Relaxed structures: amorphous Bi50Pb36Zr14 oxide

A learned potential made each cell by melting and quenching, and DFT then relaxed it at 0 K.

A cell of the glass, with its volume free (Bi20O57Pb15Zr6), relaxed in r2SCAN+rVV10:
98
Lattice="12.567 0 0 0 12.567 0 0 0 12.567" pbc="T T T"
O 10.535 4.574 0.304
O 3.569 4.886 0.426
O 12.475 11.414 0.433
Bi 10.749 7.048 0.526
O 8.971 9.218 0.496
O 8.091 6.389 0.734
Zr 10.539 10.508 0.915
Pb 5.1 6.685 1.015
Bi 1.471 5.751 1.106
Bi 7.098 10.167 1.077
Pb 4.199 0.36 1.167
Bi 8.307 4.314 1.27
Zr 11.521 3.056 1.376
Pb 1.651 9.505 1.483
O 3.063 7.668 1.882
O 9.178 11.82 1.887
O 0.019 1.311 1.958
O 2.462 11.981 1.979
O 6.079 4.644 2.093
O 0.078 7.489 2.055
O 9.825 2.632 2.217
Pb 4.133 3.536 2.251
O 5.736 12.011 2.32
O 0.146 4.449 2.362
Pb 7.405 0.908 2.671
O 11.235 10.238 2.833
O 2.629 5.196 3.124
O 8.53 4.808 3.306
Bi 0.993 0.21 3.425
O 5.231 6.903 3.374
O 1.512 9.219 3.731
O 1.832 2.186 3.888
Bi 3.162 7.192 3.934
Bi 12.213 8.305 3.928
Zr 9.977 11.652 3.912
Zr 0.919 4.411 4.243
Bi 6.476 5.266 4.186
O 8.29 0.075 4.426
O 5.063 3.636 4.413
O 11.42 0.254 4.584
Bi 9.528 3.122 4.755
O 11.61 3.802 4.812
O 0.613 6.312 4.836
O 9.572 10.189 5.2
Bi 3.48 2.257 5.328
O 2.382 4.029 5.705
Pb 9.122 7.28 5.757
O 8.669 4.567 6.065
Bi 12.249 1.838 6.246
Pb 7.501 10.659 6.209
O 7.43 8.428 6.526
O 10.245 2.183 6.794
Bi 12.176 5.866 7.031
Pb 11.079 10.38 7.062
O 2.452 1.774 7.171
O 10.775 8.065 7.179
O 0.109 3.752 7.679
O 1.517 6.317 7.728
O 12.389 0.371 7.831
O 9.077 11.042 7.775
Bi 2.221 3.863 8.112
Pb 9.264 4.19 8.136
O 8.767 6.459 8.052
Pb 6.654 7.273 8.304
Bi 7.219 1.107 8.573
Pb 1.884 0.279 8.793
O 7.24 3.418 8.853
O 6.582 11.509 9.028
O 11.746 6.408 9.236
Zr 10.06 7.662 9.154
Pb 11.188 1.511 9.388
O 10.729 9.594 9.476
O 1.658 2.295 9.748
O 8.07 8.465 9.685
O 8.911 0.67 9.804
Pb 1.34 7.103 9.793
O 4.341 4.114 9.925
Bi 8.597 10.748 9.864
O 5.977 1.38 10.268
O 1.638 4.935 10.331
O 0.036 12.541 10.414
O 6.798 6.006 10.636
Bi 6.257 3.855 10.674
Pb 5.36 11.86 10.787
Bi 12.211 10.412 10.895
Bi 12.007 4.524 10.972
O 9.773 7.052 11.12
Bi 2.828 3.399 11.359
Zr 7.752 7.451 11.616
O 10.275 11.452 11.599
O 12.468 6.368 11.93
O 7.19 11.643 12.109
Pb 9.058 0.79 12.159
O 11.328 1.803 12.215
O 6.328 8.809 12.185
Bi 0.633 0.76 12.398
O 0.743 3.649 12.513
O 11.597 9.011 12.519

A cell of the glass, with its volume free (Bi22O60Pb15Zr6), relaxed in r2SCAN+rVV10:
103
Lattice="12.3465 0 0 0 12.3465 0 0 0 12.3465" pbc="T T T"
O 10.369 3.513 0.033
O 5.597 11.378 0.111
O 2.526 9.228 0.267
Bi 1.866 4.175 0.534
O 11.799 6.92 0.678
O 6.488 1.655 0.846
O 3.798 3.229 0.855
Bi 7.025 9.665 0.883
Bi 4.461 1.144 1.057
O 0.717 2.422 1.051
Bi 1.325 11.157 1.329
Zr 9.966 6.943 1.404
O 9.035 8.654 1.431
Pb 5.548 4.6 1.506
O 3.946 6.257 1.522
Bi 1.373 7.638 1.51
Bi 10.986 2.109 1.609
O 8.635 5.446 1.83
Bi 9.8 11.057 1.983
O 0.533 9.461 2.411
O 7.632 10.731 2.571
O 12.109 12.016 2.565
Pb 4.453 9.945 2.844
O 10.413 3.583 3.079
O 9.403 0.485 3.16
O 3.049 8.238 3.335
O 4.666 1.614 3.38
O 1.279 6.069 3.372
O 2.755 11.283 3.363
O 10.272 6.855 3.534
O 7.174 3.643 3.76
Zr 8.83 4.781 3.786
Bi 3.343 6.176 3.769
O 10.297 10.122 3.941
Pb 2.554 1.01 4.094
Bi 6.651 1.698 4.201
Bi 8.785 8.215 4.444
Bi 0 10.618 4.355
O 7.871 6.304 4.844
Pb 12.04 6.342 4.997
O 4.782 9.582 4.991
Bi 9.137 11.971 5.111
Pb 11.078 2.644 5.178
O 12.307 8.538 5.495
Bi 2.725 8.969 5.514
O 9.03 1.772 5.602
O 9.848 4.511 5.588
O 11.171 12.273 5.664
O 3.196 6.944 5.858
O 5.897 2.382 6.13
O 2.673 0.457 6.307
Bi 4.866 4.256 6.266
O 9.644 7.93 6.365
Bi 5.328 11.281 6.422
O 7.327 0.146 7.138
Pb 1.796 2.535 7.061
Pb 8.684 5.849 7.141
O 6.297 5.26 7.324
O 6.668 9.926 7.339
O 3.576 10.106 7.34
O 12.081 1.908 7.545
Pb 8.006 2.246 7.526
Bi 11.229 8.814 7.515
O 10.077 10.626 7.619
O 0.62 11.028 7.686
Zr 11.404 0.058 7.831
O 3.94 3.741 8.11
Pb 5.316 8.146 8.144
Zr 2.472 11.656 8.071
O 4.639 12.092 8.503
Bi 8.025 11.17 8.611
O 9.533 0.725 8.66
O 2.528 1.362 8.861
Bi 4.709 1.786 9.222
O 10.245 7.513 9.172
O 7.082 6.916 9.302
Pb 2.237 5.342 9.453
Bi 6.072 5.088 9.596
O 4.309 6.253 9.662
O 11.98 0.215 9.833
O 9.425 4.438 9.962
O 5.334 9.39 10.092
O 2.723 11.067 10.109
O 6.622 12.323 10.146
Bi 10.23 2.19 10.339
Pb 11.135 5.859 10.441
Pb 8.514 8.128 10.424
Zr 4.818 11.194 10.566
Pb 1.431 9.28 10.695
O 1.875 3.56 10.842
O 8.113 2.243 10.856
Pb 10.637 11.06 10.886
Pb 1.549 1.178 10.998
O 4.114 0.983 11.127
O 2.321 6.384 11.486
O 5.818 5.585 11.831
O 9.343 6.459 11.763
Bi 4.275 7.19 11.839
Zr 7.549 0.532 11.857
O 9.81 0.609 11.928
Bi 8.445 4.369 11.952
O 0.05 10.469 12.034
O 8.275 10.953 12.162

A cell of the glass, with its volume free (Bi20O57Pb15Zr6), relaxed in r2SCAN+rVV10:
98
Lattice="12.2574 0 0 0 12.2574 0 0 0 12.2574" pbc="T T T"
O 4.33 4.517 0.06
Zr 2.511 0.648 0.157
Bi 8.615 9.555 0.267
Bi 2.301 4.149 0.641
O 7.758 7.673 0.634
Pb 11.259 6.945 0.676
O 0.666 8.483 0.703
O 3.652 9.048 0.689
O 6.193 10.019 0.727
O 1.401 11.406 1.199
O 1.143 1.772 1.265
O 1.944 6.237 1.525
Zr 5.55 8.108 1.571
Bi 5.535 12.135 1.608
O 3.836 1.373 1.702
O 10.014 8.396 1.945
Bi 5.618 4.055 2.138
Bi 12.182 0.236 2.266
O 6.164 6.047 2.381
Pb 10.654 3.584 2.632
Pb 2.331 9.718 2.593
Bi 8.521 6.815 2.655
O 3.605 4.43 2.781
O 8.443 3.472 2.888
O 10.902 5.764 2.943
O 4.411 10.931 2.872
O 4.14 7.608 3.019
O 7.029 8.447 3.044
Bi 2.724 2.207 3.493
O 0.031 10.627 3.508
Zr 2.541 6.185 3.551
O 1.059 0.785 3.974
Pb 11.097 8.782 3.977
O 6.819 11.609 4.257
O 4.395 1.093 4.42
O 5.926 3.687 4.371
O 1.646 7.837 4.445
O 1.241 4.904 4.577
Pb 5.631 6.865 4.619
O 9.54 10.356 4.604
O 8.95 7.34 4.752
Bi 8.65 0.077 4.939
O 10.458 3.602 4.907
Bi 8.159 4.052 4.902
Zr 4.852 11.206 4.876
Pb 11.397 5.726 5.222
O 2.779 10.642 5.247
O 3.681 6.047 5.267
Bi 7.822 9.128 5.278
O 5.174 9.353 5.531
Pb 0.64 11.36 5.513
O 2.98 2.879 5.829
Bi 5.143 2.348 5.941
O 7.781 2.225 6.016
Bi 2.876 8.611 6.024
Pb 11.934 2.233 6.337
Bi 2.284 4.709 6.604
O 5.235 12.252 6.689
O 8.278 11.486 6.828
O 1.147 9.246 7.233
O 0.29 4.065 7.404
O 8.047 8.395 7.428
O 8.929 4.42 7.565
Pb 7.261 6.301 7.599
O 10.242 1.563 7.809
Zr 8.513 2.458 8.013
Bi 6.623 11.541 8.092
O 0.782 0.965 8.422
O 11.049 7.303 8.457
Pb 0.922 7.524 8.619
O 7.03 1.225 8.751
O 3.048 3.722 8.753
Bi 1.558 11.211 8.811
Bi 9.496 8.749 9.066
Pb 10.304 5.185 9.212
O 11.767 10.847 9.312
Pb 4.071 1.819 9.404
O 5.913 6.472 9.413
O 8.674 6.722 9.533
Pb 11.218 0.767 9.698
Pb 1.019 3.396 9.75
O 5.58 3.495 9.87
O 8.768 3.078 9.968
Bi 4.22 5.198 10.216
O 1.298 9.002 10.345
O 7.672 9.015 10.616
O 1.633 11.817 10.873
Zr 7.11 6.932 10.997
O 1.709 5.186 11.064
O 2.703 2.276 11.16
Pb 4.858 9.899 11.174
Bi 7.162 3.096 11.266
O 10.382 8.742 11.371
Bi 12.236 10.154 11.571
O 7.463 5.075 11.737
O 5.305 7.301 11.948
Bi 2.376 7.537 12.025
O 4.383 11.958 12.043

A cell of the glass, with its volume free (Bi22O60Pb15Zr6), relaxed in r2SCAN+rVV10:
103
Lattice="12.6479 0 0 0 12.6479 0 0 0 12.6479" pbc="T T T"
O 8.211 0.413 0.28
O 11.309 0.603 0.31
Zr 8.295 6.453 0.251
O 9.585 8.249 0.331
Pb 8.202 10.211 0.34
Zr 7.885 2.329 0.455
O 12.24 9.168 0.56
O 10.025 5.558 1.048
Bi 0.917 7.669 1.2
O 10.259 10.854 1.169
Pb 0.682 2.098 1.299
O 4.946 12.21 1.419
O 12.194 4.012 1.621
O 4.753 4.662 1.636
O 9.525 2.525 1.742
Bi 4.757 1.741 1.956
O 7.561 6.625 2.108
Bi 10.241 0.439 2.16
Bi 10.674 9.045 2.245
O 6.734 2.512 2.29
O 5.436 9.365 2.582
O 8.542 9.416 2.65
O 12.192 1.077 2.892
O 1.512 9.097 2.917
Pb 10.309 4.237 2.973
Pb 3.716 7.893 3.06
O 1.787 2.555 3.222
Bi 6.162 4.703 3.188
Zr 7.026 8.237 3.196
Bi 1.2 11.169 3.157
Zr 5.145 11.354 3.342
O 11.709 10.678 3.43
O 5.227 0.719 3.773
Bi 2.511 4.524 3.833
O 5.539 6.721 3.859
O 3.377 11.22 4.229
O 4.46 3.803 4.289
O 6.738 11.236 4.529
Pb 7.242 1.084 4.711
O 11.743 3.514 4.748
Bi 0.49 1.874 4.914
O 7.387 8.208 5.139
O 4.081 8.581 5.157
O 0.995 11.451 5.276
O 1.804 3.598 5.634
Pb 11.617 10.494 5.631
O 2.367 6.121 5.674
O 10.724 12.444 5.724
O 2.986 1.226 5.806
O 9.091 2.573 6.211
Bi 5.578 7.436 6.155
Pb 7.862 10.283 6.182
Zr 2.953 11.948 6.2
Bi 2.125 8.289 6.318
O 5.983 1.834 6.444
Bi 10.546 4.021 6.542
Bi 4.001 2.895 6.581
Zr 9.846 0.878 7.056
Bi 1.112 5.165 7.122
O 4.8 11.78 7.074
O 8.049 12.626 7.181
O 11.654 2.352 7.274
O 6.184 9.198 7.356
O 2.54 10.215 7.352
O 3.757 7.82 7.715
O 1.892 0.024 8.03
Bi 5.983 0.534 8.111
O 1.119 7.238 8.073
O 2.624 4.469 8.315
O 4.164 1.781 8.565
Bi 4.453 9.771 8.659
Pb 0.676 10.952 8.726
O 10.151 3.901 8.916
Pb 4.333 5.869 8.937
O 10.404 0.568 9.007
Pb 11.62 2.316 9.55
Bi 2.44 1.152 9.735
Pb 7.471 8.787 9.768
O 5.369 8.077 9.897
O 2.217 9.672 10.047
Bi 8.457 4.358 10.095
O 6.735 10.868 10.134
Bi 1.417 7.6 10.276
Pb 8.588 0.034 10.411
O 3.13 6.494 10.608
O 0.973 12.161 10.612
O 3.686 12.361 10.791
O 9.498 5.944 11.085
O 9.701 10.899 11.116
Pb 10.811 7.967 11.177
O 8.999 2.773 11.329
Bi 5.589 11.982 11.827
O 7.204 7.849 11.929
Bi 2.419 10.76 11.89
O 4.51 10.135 11.986
O 12.376 6.494 12.114
Pb 4.806 7.856 12.077
Bi 11.564 11.328 12.09
Pb 5.148 4.235 12.156
Bi 11.335 4.64 12.385
O 2.22 8.427 12.434
O 5.831 2.104 12.467
O 7.338 4.633 12.476

A cell of the glass, with its volume free (Bi20O57Pb15Zr6), relaxed in r2SCAN+rVV10:
98
Lattice="12.4429 0 0 0 12.4429 0 0 0 12.4429" pbc="T T T"
O 8.703 9.788 0.206
O 1.492 8.503 0.413
O 5.821 12.353 0.599
O 10.554 3.047 0.7
Bi 5.252 1.918 0.75
Pb 0.322 2.424 0.888
Bi 11.173 8.983 1.045
O 7.299 2.567 1.063
O 3.331 11.096 1.067
Bi 10.426 5.228 1.252
O 9.285 7.361 1.507
Pb 6.982 4.791 1.667
Pb 1.638 6.584 1.657
O 0.123 10.631 1.67
Zr 2.003 9.948 1.868
O 12.179 7.494 2.34
O 8.946 4.411 2.628
Pb 9.036 1.998 2.674
O 4.971 1.474 2.786
O 12.29 3.896 2.751
O 10.238 9.907 2.778
O 2.681 8.269 2.94
Pb 5.365 11.638 2.945
Bi 8.248 9.377 3.035
O 0.1 0.929 3.341
O 7.64 11.479 3.362
O 6.134 4.137 3.663
Bi 11.941 11.3 3.749
O 1.775 10.633 3.819
Zr 0.037 2.698 4.32
Bi 11.552 6.464 4.298
O 7.64 1.881 4.448
Pb 2.637 0.324 4.538
O 1.24 6.469 4.456
Zr 5.54 2.394 4.64
Bi 3.081 5.11 4.928
Bi 1.873 8.537 4.919
Pb 7.879 4.585 5.133
O 8.516 8.982 5.083
Pb 5.651 8.345 5.216
O 11.868 8.339 5.242
O 5.281 0.412 5.268
O 10.773 2.726 5.308
O 3.673 2.841 5.324
O 1.311 3.928 5.305
O 10.266 11.894 5.254
Pb 8.043 12.333 5.422
O 6.699 6.466 5.704
O 3.66 7.302 5.748
O 1.128 1.395 5.901
Pb 10.287 9.573 6.313
O 3.252 11.31 6.339
O 6.282 3.308 6.399
O 11.435 5.493 6.373
O 0.227 10.914 6.384
Pb 11.725 0.431 6.916
Zr 2.182 2.961 7.044
O 3.036 4.908 7.063
Bi 10.719 3.708 7.214
O 5.749 8.508 7.433
Bi 4.805 12.287 7.373
Bi 7.415 7.053 7.682
O 3.526 1.471 7.801
O 0.218 3.08 7.82
Bi 0.115 6.869 7.824
Bi 1.824 10.55 7.77
Pb 3.809 7.01 8.008
O 8.112 4.743 8.088
O 10.566 7.438 8.122
Bi 6.277 3.852 8.392
O 5.695 5.894 8.455
O 1.079 12.286 8.71
Bi 7.5 10.438 8.967
O 3.581 11.602 9.217
O 2.288 3.037 9.274
O 12.278 5.423 9.341
O 0.4 8.454 9.439
Zr 2.518 1.017 9.701
Pb 10.677 9.201 9.681
Pb 9.977 5.741 9.823
O 7.852 8.568 9.786
O 9.061 11.494 10.012
O 10.839 3.069 10.085
Zr 0.422 3.569 10.1
Bi 11.468 0.085 10.342
O 6.511 11.287 10.618
O 0.739 1.464 10.785
Pb 1.544 9.595 10.915
O 10.204 7.592 11.243
O 12.088 10.708 11.239
O 3.791 0.881 11.301
Bi 9.287 2.736 11.514
Bi 4.455 11.312 11.54
O 0.626 4.177 11.941
O 10.211 0.662 11.982
Bi 8.266 11.775 12.017
O 8.982 4.987 12.082
Bi 8.255 7.761 12.061

A cell of the glass, with its volume free (Bi22O59Pb16Zr5), relaxed in r2SCAN+rVV10:
102
Lattice="12.521 0 0 0 12.521 0 0 0 12.521" pbc="T T T"
O 4.547 4.802 0.006
Bi 7.028 11.626 0.048
Pb 9.373 1.712 0.055
O 0.147 9.784 0.226
Bi 10.945 11.099 0.252
Bi 3.58 0.501 0.564
Bi 8.799 8.283 0.635
O 9.087 5.883 0.662
Bi 6.105 3.311 0.829
O 3.115 8.831 0.906
Pb 0.762 2.842 1.21
Pb 2.69 6.414 1.161
O 8.321 2.984 1.424
Bi 11.916 6.208 1.44
O 8.766 12.315 1.41
O 2.403 11.631 1.542
O 5.278 12.259 1.576
Zr 1.603 9.779 1.685
O 10.074 9.825 1.713
O 6.675 5.074 1.871
O 7.121 9.978 1.864
O 11.967 11.958 1.894
O 0.986 4.866 2.135
O 2.616 2.017 2.26
Zr 8.82 4.826 2.349
O 0.973 7.714 2.288
O 5.376 2.619 2.775
O 10.713 4.136 2.774
Bi 10.932 1.059 2.871
Pb 5.265 10.595 3.072
Zr 8.546 10.87 3.067
O 8.945 6.652 3.369
Bi 3.663 3.573 3.646
O 1.519 9.824 3.759
Pb 7.273 1.832 3.857
Bi 11.551 10.1 3.922
Pb 2.373 0.402 3.969
O 0.192 1.056 4.072
O 7.898 4.1 4.14
O 10.063 12.076 4.064
O 7.012 11.513 4.203
Pb 1.395 7.679 4.432
O 9.356 9.506 4.361
Bi 6.509 5.676 4.494
Bi 11.785 3.897 4.569
O 11.739 7.989 4.786
O 10.603 2.163 5.039
O 3.199 2.195 5.086
O 5.174 4.259 5.223
Bi 9.662 7.355 5.208
O 10.515 5.241 5.568
O 12.061 11.002 5.821
Zr 11.901 0.662 6.013
O 7.036 1.595 6.149
O 7.694 5.87 6.277
Pb 8.278 12.23 6.337
O 1.349 0.285 6.417
Bi 8.774 4.013 6.677
Pb 1.935 10.656 6.683
Pb 5.267 2.734 7.092
O 12.223 2.26 7.271
Bi 11.042 10.322 7.84
O 10.877 12.467 7.756
Pb 11.863 5.343 7.925
Pb 2.23 1.545 8.037
O 7.08 3.763 8.174
O 9.759 4.947 8.359
O 0.536 10.15 8.374
Pb 5.477 11.43 8.526
O 7.892 11.685 8.538
O 2.891 11.853 8.517
O 4.739 5.284 8.78
Bi 6.819 5.68 9.041
Bi 3.491 7.074 9.048
O 5.624 1.015 9.052
Bi 11.539 1.814 9.227
Pb 7.718 1.412 9.361
O 12.417 3.782 9.535
O 0.802 0.857 9.694
O 11.81 6.442 9.94
Bi 8.294 9.524 9.86
O 10.695 9.766 9.976
O 2.377 5.69 10.163
O 2.88 9.198 10.154
Bi 1.792 11.202 10.184
O 6.25 10.354 10.418
O 4.95 7.451 10.481
Pb 3.826 3.847 10.641
Bi 12.324 8.393 10.874
O 7.017 4.895 11.031
Zr 0.613 4.955 11.024
O 8.26 7.587 10.979
Bi 9.754 5.803 11.093
O 3.655 11.562 11.396
O 7.518 1.081 11.647
Bi 4.463 9.427 11.583
O 8.677 10.198 11.846
O 1.803 3.622 11.943
O 10.719 7.661 12.133
O 11.516 4.719 12.283
O 0.857 6.671 12.325
Pb 6.141 6.451 12.39
